Relaxed surfaces of InAs2W17 (P4/nmm)

Miller indices refer to the conventional cell with roughly a = 3.2 Å, c = 67.4 Å. A slab's termination, or an adsorbate's site, needn't be the most stable one. Unless it was free, the lattice is the bulk crystal's, which may come from another functional.

A (001) slab (4 As, 2 In and 34 W atoms), relaxed in r2SCAN:
40
Lattice="3.1781 0 0 0 3.1781 0 0 0 79.0472" pbc="T T F"
As 0.795 0.795 7.359
W 2.384 2.384 8.73
W 0.795 0.795 10.274
W 2.384 2.384 11.847
W 0.795 0.795 13.419
W 2.384 2.384 15.005
W 0.795 0.795 16.58
W 2.384 2.384 18.165
W 0.795 0.795 19.741
W 2.384 2.384 21.323
W 0.795 0.795 22.904
W 2.384 2.384 24.48
W 0.795 0.795 26.065
W 2.384 2.384 27.64
W 0.795 0.795 29.225
W 2.384 2.384 30.796
W 0.795 0.795 32.361
W 2.384 2.384 33.931
As 0.795 0.795 35.311
In 0.795 0.795 38.232
In 2.384 2.384 40.816
As 2.384 2.384 43.736
W 0.795 0.795 45.117
W 2.384 2.384 46.687
W 0.795 0.795 48.252
W 2.384 2.384 49.822
W 0.795 0.795 51.407
W 2.384 2.384 52.983
W 0.795 0.795 54.567
W 2.384 2.384 56.143
W 0.795 0.795 57.724
W 2.384 2.384 59.306
W 0.795 0.795 60.882
W 2.384 2.384 62.467
W 0.795 0.795 64.042
W 2.384 2.384 65.628
W 0.795 0.795 67.201
W 2.384 2.384 68.773
W 0.795 0.795 70.318
As 2.384 2.384 71.688

A (113) slab (20 As, 10 In and 170 W atoms), relaxed in r2SCAN with the first 86 atoms held:
200
Lattice="4.4945 0 0 2.2472 67.5521 0 0 0 27.8999" pbc="T T F"
W 4.494 20.908 11.609
In 4.494 65.714 11.586
W 2.247 43.947 11.661
In 4.494 0.717 11.842
W 2.247 22.484 11.767
W 4.494 45.523 11.819
W 4.494 24.054 11.924
W 2.247 47.094 11.977
As 4.494 3.615 12.133
W 2.247 25.63 12.082
W 4.494 48.669 12.135
W 4.494 27.195 12.239
W 2.247 4.99 12.271
W 2.247 50.241 12.292
W 4.494 6.55 12.427
W 2.247 28.755 12.396
W 4.494 51.814 12.45
W 2.247 8.108 12.583
W 4.494 30.301 12.551
W 2.247 53.39 12.608
W 4.494 9.67 12.74
As 2.247 31.657 12.687
W 4.494 54.96 12.766
W 2.247 11.246 12.898
W 2.247 56.536 12.924
As 4.494 34.55 12.977
W 4.494 12.817 13.056
W 2.247 35.905 13.113
W 4.494 58.098 13.08
W 2.247 14.392 13.214
W 2.247 59.656 13.237
W 4.494 37.451 13.268
W 4.494 15.965 13.371
W 2.247 39.011 13.425
W 4.494 61.216 13.393
W 2.247 17.538 13.529
As 2.247 62.592 13.531
W 4.494 40.577 13.582
W 4.494 19.112 13.687
W 2.247 42.152 13.74
W 2.247 20.684 13.845
In 2.247 65.49 13.822
W 4.494 43.722 13.897
W 4.494 22.26 14.003
In 2.247 0.492 14.078
W 2.247 45.298 14.055
W 2.247 23.83 14.16
W 4.494 46.87 14.213
W 4.494 25.405 14.318
As 2.247 3.391 14.369
W 2.247 48.444 14.371
W 4.494 4.766 14.507
W 2.247 26.971 14.475
W 4.494 50.017 14.528
W 4.494 28.531 14.632
W 2.247 6.326 14.663
W 2.247 51.59 14.686
W 4.494 7.884 14.819
W 2.247 30.077 14.787
W 4.494 53.166 14.844
As 4.494 31.432 14.923
W 2.247 9.446 14.976
W 2.247 54.736 15.002
W 4.494 11.022 15.134
As 2.247 34.326 15.213
W 4.494 56.312 15.16
W 2.247 12.592 15.292
W 4.494 35.681 15.349
W 2.247 57.874 15.316
W 4.494 14.168 15.45
W 2.247 37.227 15.504
W 4.494 59.432 15.473
W 2.247 15.741 15.608
W 2.247 60.992 15.629
W 4.494 38.787 15.661
W 4.494 17.314 15.765
W 2.247 40.353 15.818
As 4.494 62.367 15.767
W 2.247 18.888 15.923
W 4.494 41.928 15.976
W 4.494 20.46 16.081
W 2.247 43.498 16.133
In 4.494 65.266 16.058
W 2.247 22.036 16.239
In 4.494 0.268 16.314
W 4.494 45.074 16.291
As 4.494 4.792 7.094
As 4.494 35.796 7.842
W 2.247 5.724 7.885
W 4.494 7.247 8.03
W 2.247 8.715 8.198
W 4.494 10.221 8.353
W 2.247 11.782 8.505
In 4.494 2.354 8.688
W 4.494 13.314 8.681
W 2.247 36.637 8.665
W 2.247 14.871 8.831
W 4.494 38.151 8.863
W 4.494 16.428 8.992
W 2.247 39.617 9.047
W 2.247 17.993 9.145
W 4.494 41.129 9.199
W 4.494 19.556 9.304
W 2.247 42.683 9.339
W 2.247 21.119 9.453
W 4.494 44.22 9.513
W 4.494 22.679 9.619
In 2.247 0.52 9.677
W 2.247 24.224 9.748
W 2.247 45.774 9.667
As 2.247 3.96 9.82
As 4.494 31.348 9.841
W 4.494 47.329 9.827
W 4.494 25.78 9.912
W 4.494 5.266 9.978
W 2.247 48.892 9.983
W 2.247 27.302 10.06
W 4.494 50.458 10.143
W 2.247 6.846 10.186
W 4.494 28.783 10.196
W 2.247 52.022 10.3
W 4.494 8.397 10.356
W 2.247 30.326 10.391
W 2.247 9.95 10.519
W 4.494 53.59 10.463
As 2.247 34.877 10.572
W 2.247 55.144 10.603
W 4.494 11.515 10.669
As 4.494 62.322 10.728
W 2.247 13.075 10.831
W 4.494 36.218 10.808
W 4.494 56.713 10.759
W 2.247 58.239 10.914
W 4.494 14.646 10.989
W 2.247 37.727 11.003
W 4.494 59.724 11.046
W 2.247 16.208 11.143
W 4.494 39.317 11.213
W 4.494 17.775 11.299
W 2.247 61.258 11.257
W 2.247 40.837 11.368
W 2.247 19.343 11.456
W 4.494 42.415 11.507
W 4.494 23.567 16.392
W 2.247 46.64 16.444
W 2.247 25.145 16.532
W 2.247 4.724 16.643
W 4.494 48.207 16.601
W 4.494 26.665 16.687
W 2.247 49.774 16.757
W 4.494 6.258 16.854
W 2.247 28.255 16.897
W 4.494 51.336 16.911
W 2.247 7.743 16.985
W 4.494 9.269 17.141
W 4.494 29.764 17.092
W 2.247 52.907 17.069
As 4.494 3.661 17.172
W 4.494 54.467 17.231
W 2.247 10.838 17.297
As 2.247 31.105 17.328
W 4.494 12.392 17.437
W 2.247 56.032 17.381
W 2.247 35.657 17.508
W 4.494 57.585 17.544
W 2.247 13.961 17.6
W 4.494 37.199 17.704
W 2.247 59.137 17.713
W 4.494 15.524 17.757
W 2.247 38.68 17.84
W 2.247 17.09 17.917
W 4.494 60.716 17.922
W 4.494 40.202 17.988
W 4.494 18.653 18.073
As 4.494 34.635 18.059
As 2.247 62.023 18.08
W 2.247 20.208 18.233
W 2.247 41.758 18.152
In 2.247 65.462 18.222
W 4.494 43.303 18.281
W 4.494 21.762 18.387
W 2.247 44.864 18.447
W 2.247 23.299 18.561
W 4.494 46.426 18.596
W 4.494 24.853 18.701
W 2.247 47.989 18.755
W 2.247 26.365 18.853
W 4.494 49.554 18.908
W 4.494 27.831 19.037
W 2.247 51.111 19.068
W 2.247 29.346 19.235
W 4.494 52.668 19.219
In 4.494 63.629 19.212
W 2.247 54.2 19.395
W 4.494 55.762 19.547
W 2.247 57.267 19.702
W 4.494 58.736 19.87
W 2.247 60.258 20.015
As 4.494 30.186 20.057
As 4.494 61.19 20.806

A (111) slab (20 As, 10 In and 170 W atoms), relaxed in r2SCAN with the first 76 atoms held:
200
Lattice="4.4945 0 0 2.2472 67.2524 0 0 0 25.8841" pbc="T T F"
W 4.494 37.844 10.842
W 2.247 39.41 10.894
W 4.494 40.983 10.947
W 2.247 42.565 11
W 4.494 44.142 11.053
W 2.247 45.725 11.106
W 4.494 47.304 11.158
W 2.247 48.885 11.211
W 4.494 50.465 11.264
W 2.247 52.045 11.317
W 4.494 53.628 11.37
W 2.247 55.205 11.423
W 4.494 56.788 11.475
W 2.247 58.357 11.528
W 4.494 59.922 11.58
W 2.247 61.489 11.633
As 4.494 62.871 11.679
In 4.494 65.782 11.776
In 4.494 1.095 11.862
As 4.494 4.006 11.959
W 2.247 5.388 12.005
W 4.494 6.955 12.058
W 2.247 8.52 12.11
W 4.494 10.089 12.163
W 2.247 11.672 12.216
W 4.494 13.249 12.268
W 2.247 14.832 12.321
W 4.494 16.412 12.374
W 2.247 17.992 12.427
W 4.494 19.573 12.48
W 2.247 21.152 12.533
W 4.494 22.734 12.585
W 2.247 24.312 12.638
W 4.494 25.894 12.691
W 2.247 27.466 12.744
W 4.494 29.033 12.796
W 2.247 30.586 12.848
As 4.494 31.948 12.893
As 2.247 34.854 12.991
W 4.494 36.215 13.036
W 2.247 37.768 13.088
W 4.494 39.335 13.14
W 2.247 40.908 13.193
W 4.494 42.49 13.246
W 2.247 44.067 13.299
W 4.494 45.65 13.352
W 2.247 47.229 13.404
W 4.494 48.81 13.457
W 2.247 50.39 13.51
W 4.494 51.97 13.563
W 2.247 53.553 13.616
W 4.494 55.13 13.669
W 2.247 56.713 13.721
W 4.494 58.282 13.774
W 2.247 59.847 13.826
W 4.494 61.414 13.879
As 2.247 62.795 13.925
In 2.247 65.707 14.022
In 2.247 1.02 14.108
As 2.247 3.931 14.205
W 4.494 5.313 14.251
W 2.247 6.88 14.304
W 4.494 8.444 14.356
W 2.247 10.014 14.409
W 4.494 11.597 14.462
W 2.247 13.174 14.514
W 4.494 14.757 14.567
W 2.247 16.337 14.62
W 4.494 17.916 14.673
W 2.247 19.498 14.726
W 4.494 21.076 14.778
W 2.247 22.659 14.831
W 4.494 24.237 14.884
W 2.247 25.819 14.937
W 4.494 27.391 14.99
W 2.247 28.958 15.042
As 4.494 4.817 6.89
W 2.247 5.813 7.591
W 4.494 7.344 7.621
W 2.247 8.821 7.697
W 4.494 10.336 7.749
As 4.494 31.403 7.661
W 2.247 11.905 7.8
W 4.494 13.447 7.87
W 2.247 15.011 7.916
As 2.247 35.663 7.888
W 4.494 16.57 7.969
W 2.247 18.136 8.018
W 4.494 19.698 8.072
W 2.247 21.26 8.124
W 4.494 22.817 8.183
W 2.247 24.362 8.213
W 4.494 25.922 8.276
W 2.247 27.442 8.328
W 4.494 28.922 8.342
W 2.247 30.456 8.356
W 4.494 36.591 8.6
W 2.247 38.132 8.648
In 4.494 2.44 8.7
W 4.494 39.613 8.724
W 2.247 41.136 8.776
W 4.494 42.7 8.82
W 2.247 44.246 8.897
W 4.494 45.813 8.941
As 2.247 62.43 8.916
W 2.247 47.382 9.001
W 4.494 48.957 9.051
W 2.247 50.535 9.109
W 4.494 52.107 9.157
W 2.247 53.684 9.215
W 4.494 55.241 9.248
In 2.247 0.375 9.293
W 2.247 56.815 9.303
W 4.494 58.344 9.353
W 2.247 59.832 9.388
W 4.494 61.376 9.499
As 2.247 4.174 9.627
In 2.247 65.383 9.605
W 4.494 5.518 9.702
W 2.247 7.093 9.804
W 4.494 8.657 9.868
W 2.247 10.214 9.928
W 4.494 11.786 9.975
W 2.247 13.352 10.032
W 4.494 14.927 10.084
W 2.247 16.495 10.133
W 4.494 18.066 10.185
W 2.247 19.638 10.239
W 4.494 21.202 10.294
W 2.247 22.783 10.347
W 4.494 24.338 10.392
W 2.247 25.923 10.462
W 4.494 27.457 10.513
W 2.247 29.06 10.52
W 4.494 30.591 10.523
As 2.247 31.949 10.474
As 4.494 34.952 10.627
W 2.247 36.296 10.723
W 4.494 30.505 15.161
As 2.247 31.85 15.258
As 4.494 34.853 15.41
W 2.247 36.211 15.361
W 4.494 37.742 15.364
W 2.247 39.344 15.371
W 4.494 40.879 15.422
W 2.247 42.464 15.492
W 4.494 44.019 15.537
W 2.247 45.6 15.59
W 4.494 47.164 15.645
W 2.247 48.736 15.699
W 4.494 50.307 15.751
W 2.247 51.874 15.8
W 4.494 53.45 15.852
W 2.247 55.016 15.909
W 4.494 56.588 15.956
W 2.247 58.145 16.016
W 4.494 59.708 16.08
W 2.247 61.284 16.182
In 4.494 1.419 16.279
As 4.494 62.627 16.257
W 2.247 5.426 16.385
W 4.494 6.97 16.496
W 2.247 8.457 16.531
W 4.494 9.987 16.581
W 2.247 11.561 16.636
In 4.494 66.427 16.591
W 4.494 13.117 16.669
W 2.247 14.695 16.727
W 4.494 16.267 16.776
W 2.247 17.845 16.833
W 4.494 19.42 16.883
W 2.247 20.989 16.943
As 4.494 4.372 16.969
W 4.494 22.556 16.987
W 2.247 24.102 17.064
W 4.494 25.665 17.108
W 2.247 27.189 17.161
W 4.494 28.67 17.236
In 2.247 64.362 17.184
W 2.247 30.211 17.284
W 4.494 36.345 17.528
W 2.247 37.88 17.542
W 4.494 39.359 17.556
W 2.247 40.88 17.608
W 4.494 42.44 17.671
W 2.247 43.985 17.701
W 4.494 45.542 17.76
W 2.247 47.103 17.812
W 4.494 48.666 17.866
W 2.247 50.231 17.915
As 4.494 31.139 17.997
W 4.494 51.791 17.968
W 2.247 53.355 18.014
W 4.494 54.897 18.084
W 2.247 56.466 18.135
As 2.247 35.399 18.223
W 4.494 57.981 18.187
W 2.247 59.458 18.264
W 4.494 60.989 18.293
As 2.247 61.984 18.994

A (112) slab (20 As, 10 In and 170 W atoms), relaxed in r2SCAN with the first 86 atoms held:
200
Lattice="4.4945 0 0 0 67.3649 0 0 0 27.9994" pbc="T T F"
W 0 30.198 11.57
As 2.247 31.557 11.66
In 2.247 65.409 11.672
In 0 0.606 11.843
As 0 34.458 11.854
W 2.247 35.818 11.945
As 0 3.512 12.037
W 0 37.368 12.049
W 2.247 4.891 12.13
W 0 6.456 12.234
W 2.247 38.932 12.154
W 2.247 8.018 12.339
W 0 40.502 12.259
W 0 9.585 12.443
W 2.247 42.082 12.364
W 2.247 11.165 12.549
W 0 43.656 12.47
W 2.247 45.237 12.575
W 0 12.74 12.654
W 0 46.813 12.681
W 2.247 14.32 12.76
W 2.247 48.391 12.786
W 0 15.897 12.866
W 0 49.968 12.892
W 2.247 17.474 12.971
W 2.247 51.546 12.997
W 0 19.053 13.077
W 0 53.126 13.103
W 2.247 20.629 13.182
W 2.247 54.701 13.208
W 0 22.209 13.288
W 0 56.281 13.314
W 2.247 23.784 13.393
W 2.247 57.848 13.418
W 0 25.363 13.499
W 0 59.41 13.523
W 2.247 26.933 13.604
W 2.247 60.974 13.627
W 0 28.498 13.708
As 0 62.353 13.72
W 2.247 30.048 13.812
As 0 31.407 13.903
In 0 65.259 13.914
In 2.247 0.456 14.085
As 2.247 34.308 14.097
W 0 35.668 14.188
As 2.247 3.363 14.28
W 2.247 37.218 14.291
W 0 4.742 14.372
W 0 38.782 14.396
W 2.247 6.306 14.477
W 2.247 40.352 14.501
W 0 7.868 14.581
W 0 41.932 14.606
W 2.247 9.435 14.686
W 2.247 43.506 14.712
W 0 11.015 14.791
W 0 45.087 14.817
W 2.247 12.59 14.897
W 2.247 46.663 14.923
W 0 14.17 15.002
W 0 48.242 15.028
W 2.247 15.747 15.108
W 2.247 49.818 15.134
W 0 17.324 15.213
W 0 51.396 15.239
W 2.247 18.903 15.319
W 2.247 52.976 15.345
W 0 20.479 15.424
W 2.247 22.059 15.53
W 0 54.551 15.45
W 0 23.634 15.635
W 2.247 56.131 15.556
W 2.247 25.213 15.741
W 0 57.698 15.661
W 0 26.783 15.846
W 2.247 59.26 15.765
W 0 60.824 15.87
W 2.247 28.348 15.95
As 2.247 62.203 15.962
W 0 29.898 16.054
As 2.247 31.257 16.145
In 2.247 65.11 16.156
In 0 0.306 16.328
As 0 34.158 16.339
W 2.247 35.518 16.43
As 0 35.531 6.723
W 2.247 36.411 7.491
W 0 37.937 7.633
W 2.247 39.401 7.761
W 0 40.921 7.86
W 2.247 42.473 7.958
W 0 44.011 8.079
W 2.247 45.566 8.177
W 0 47.125 8.283
W 2.247 48.688 8.386
W 0 50.252 8.495
W 2.247 51.813 8.598
As 0 62.023 8.568
W 0 53.374 8.709
W 2.247 54.921 8.794
W 0 56.486 8.903
W 2.247 58.008 9.006
W 0 59.486 9.077
W 2.247 61.02 9.188
As 2.247 4.232 9.343
In 0 66.002 9.397
As 2.247 34.692 9.461
In 2.247 0.951 9.566
W 0 36.036 9.643
W 2.247 37.567 9.782
W 0 39.162 9.934
W 0 5.216 10.016
W 2.247 40.7 10.038
W 2.247 6.763 10.057
W 0 42.283 10.127
W 0 8.247 10.175
W 2.247 43.836 10.237
W 2.247 9.774 10.279
W 0 45.414 10.341
W 0 11.347 10.38
W 2.247 46.976 10.443
W 2.247 12.897 10.506
W 0 48.544 10.546
W 0 14.472 10.602
W 2.247 16.043 10.714
W 2.247 50.112 10.653
W 0 17.62 10.817
W 0 51.675 10.761
W 2.247 19.199 10.928
W 2.247 53.25 10.867
W 0 20.772 11.028
W 0 54.808 10.966
W 2.247 22.366 11.144
W 2.247 56.383 11.081
W 0 23.931 11.236
W 0 57.925 11.186
W 2.247 25.535 11.348
W 2.247 59.506 11.259
W 0 61.069 11.33
W 0 27.09 11.438
As 2.247 62.475 11.359
W 2.247 28.656 11.516
W 0 37.06 16.484
As 0 3.241 16.64
W 2.247 38.626 16.561
W 2.247 4.647 16.67
W 0 6.209 16.74
W 0 40.181 16.651
W 2.247 7.791 16.814
W 2.247 41.785 16.764
W 0 9.333 16.918
W 0 43.349 16.855
W 2.247 10.908 17.034
W 2.247 44.944 16.972
W 0 12.466 17.133
W 0 46.517 17.072
W 2.247 14.041 17.239
W 2.247 48.095 17.183
W 0 15.604 17.346
W 0 49.673 17.285
W 2.247 51.244 17.397
W 2.247 17.171 17.453
W 0 52.818 17.493
W 0 18.74 17.556
W 2.247 54.368 17.619
W 2.247 20.302 17.658
W 0 55.941 17.721
W 0 21.879 17.762
W 2.247 57.469 17.825
W 2.247 23.433 17.872
W 0 58.952 17.943
W 0 25.016 17.961
W 2.247 60.5 17.984
W 2.247 26.553 18.065
W 0 28.149 18.217
W 2.247 29.68 18.356
In 0 64.765 18.434
As 0 31.023 18.538
In 2.247 67.079 18.602
As 0 61.483 18.656
W 0 4.696 18.811
W 2.247 6.229 18.923
W 0 7.707 18.993
W 2.247 9.23 19.096
W 0 10.795 19.205
W 2.247 12.342 19.291
As 2.247 3.693 19.432
W 0 13.903 19.402
W 2.247 15.463 19.504
W 0 17.028 19.614
W 2.247 18.591 19.716
W 0 20.149 19.823
W 2.247 21.705 19.921
W 0 23.242 20.042
W 2.247 24.795 20.14
W 0 26.315 20.239
W 2.247 27.779 20.367
W 0 29.304 20.509
As 2.247 30.185 21.276

A (116) slab (20 As, 10 In and 170 W atoms), relaxed in r2SCAN with the first 120 atoms held:
200
Lattice="4.4945 0 0 0 68.5539 0 0 0 29.6584" pbc="T T F"
W 0 22.266 11.628
W 0 10.971 11.655
W 0 45.631 11.731
W 0 56.925 11.705
In 0 0.154 11.777
As 0 34.597 11.81
W 2.247 23.813 11.939
W 2.247 12.519 11.965
W 2.247 47.179 12.042
W 2.247 58.465 12.014
W 2.247 35.933 12.078
As 0 3.01 12.35
W 0 14.071 12.277
W 0 25.365 12.25
W 0 60 12.322
W 0 37.457 12.384
W 0 48.731 12.353
W 2.247 4.365 12.621
W 2.247 15.622 12.588
W 2.247 26.908 12.56
W 2.247 61.537 12.63
W 2.247 38.994 12.692
W 2.247 50.28 12.664
W 0 5.902 12.93
W 0 17.171 12.898
W 0 28.445 12.868
As 0 62.892 12.902
W 0 40.536 13.002
W 0 51.831 12.975
W 2.247 7.437 13.238
W 2.247 18.723 13.21
W 2.247 29.969 13.174
W 2.247 42.089 13.313
W 2.247 53.383 13.287
As 0 31.305 13.442
W 0 8.976 13.547
W 0 20.271 13.52
In 0 65.748 13.475
W 0 43.636 13.623
W 0 54.931 13.597
W 2.247 21.824 13.832
W 2.247 10.529 13.858
W 2.247 45.189 13.935
W 2.247 56.483 13.909
As 2.247 34.155 14.013
In 2.247 68.266 13.98
W 0 23.371 14.142
W 0 12.077 14.168
W 0 46.737 14.245
W 0 58.023 14.217
W 0 35.491 14.281
W 2.247 13.629 14.48
W 2.247 24.923 14.454
W 2.247 59.558 14.525
As 2.247 2.568 14.553
W 2.247 37.015 14.587
W 2.247 48.289 14.557
W 0 3.923 14.825
W 0 15.18 14.791
W 0 26.466 14.763
W 0 61.095 14.834
W 0 38.552 14.895
W 0 49.838 14.868
W 2.247 5.46 15.133
W 2.247 16.729 15.102
W 2.247 28.003 15.071
As 2.247 62.45 15.105
W 2.247 40.094 15.205
W 2.247 51.389 15.178
W 0 6.995 15.441
W 0 18.281 15.413
W 0 29.527 15.377
W 0 41.647 15.516
W 0 52.941 15.49
As 2.247 30.863 15.645
W 2.247 8.534 15.75
W 2.247 19.829 15.724
In 2.247 65.306 15.678
W 2.247 43.194 15.827
W 2.247 54.489 15.8
W 0 21.382 16.035
W 0 10.087 16.061
W 0 44.747 16.138
W 0 56.041 16.112
As 0 33.713 16.217
In 0 67.824 16.183
W 2.247 22.929 16.346
W 2.247 11.635 16.372
W 2.247 46.295 16.449
W 2.247 57.581 16.421
W 2.247 35.049 16.485
W 0 13.187 16.683
W 0 24.481 16.657
W 0 59.116 16.729
As 0 2.126 16.756
W 0 36.573 16.79
W 0 47.847 16.76
W 2.247 3.481 17.028
W 2.247 14.738 16.994
W 2.247 26.024 16.966
W 2.247 60.653 17.037
W 2.247 38.11 17.099
W 2.247 49.396 17.071
W 0 5.018 17.337
W 0 16.287 17.305
W 0 27.561 17.275
As 0 62.008 17.309
W 0 39.652 17.408
W 0 50.947 17.382
W 2.247 6.553 17.644
W 2.247 17.839 17.616
W 2.247 29.085 17.58
W 2.247 41.205 17.72
W 2.247 52.499 17.693
As 0 30.421 17.848
W 0 19.387 17.927
In 0 64.864 17.882
W 0 8.092 17.953
W 0 42.752 18.03
W 0 54.047 18.004
As 0 36.349 6.839
As 0 4.662 7.455
W 2.247 37.113 7.728
W 0 38.603 8.071
W 2.247 5.49 8.349
W 2.247 40.035 8.396
W 0 7.003 8.625
In 0 2.096 8.671
W 0 41.528 8.693
W 2.247 8.443 8.931
W 2.247 43.053 8.992
W 0 9.934 9.225
W 0 44.562 9.308
W 2.247 11.471 9.53
As 2.247 35.162 9.46
W 2.247 46.093 9.611
In 2.247 0.245 9.773
W 0 36.472 9.814
W 0 12.981 9.855
W 0 47.626 9.925
As 2.247 3.497 10.092
W 2.247 14.521 10.158
W 2.247 37.955 10.158
W 2.247 49.166 10.235
W 0 4.847 10.361
W 0 16.06 10.474
W 0 39.514 10.523
W 0 50.711 10.552
W 2.247 6.401 10.733
W 2.247 17.611 10.783
W 2.247 41.022 10.827
W 2.247 52.258 10.862
W 0 7.92 11.051
W 0 19.16 11.095
W 0 42.575 11.12
W 0 53.823 11.174
W 2.247 9.453 11.358
W 2.247 20.705 11.394
W 2.247 44.099 11.43
W 2.247 55.36 11.472
W 2.247 9.658 18.186
W 2.247 20.919 18.228
W 2.247 44.312 18.265
W 2.247 55.565 18.301
W 0 11.195 18.485
W 0 22.443 18.539
W 0 45.858 18.564
W 0 57.098 18.608
W 2.247 12.76 18.797
W 2.247 23.996 18.831
W 2.247 47.407 18.875
W 2.247 58.617 18.925
W 0 14.307 19.106
W 0 25.504 19.136
W 0 48.958 19.184
W 0 60.171 19.298
W 2.247 15.851 19.423
W 2.247 27.063 19.501
W 2.247 50.497 19.5
As 2.247 61.521 19.566
W 0 17.392 19.733
W 0 28.546 19.845
W 0 52.037 19.803
In 2.247 64.773 19.885
W 2.247 18.925 20.048
W 2.247 53.547 20.128
As 2.247 29.856 20.198
W 0 20.456 20.351
W 0 55.084 20.433
W 2.247 21.965 20.666
W 2.247 56.575 20.727
W 0 23.49 20.965
W 0 58.015 21.034
In 0 62.922 20.987
W 2.247 24.982 21.263
W 2.247 59.528 21.309
W 0 26.415 21.588
W 2.247 27.905 21.931
As 0 60.356 22.203
As 0 28.669 22.819
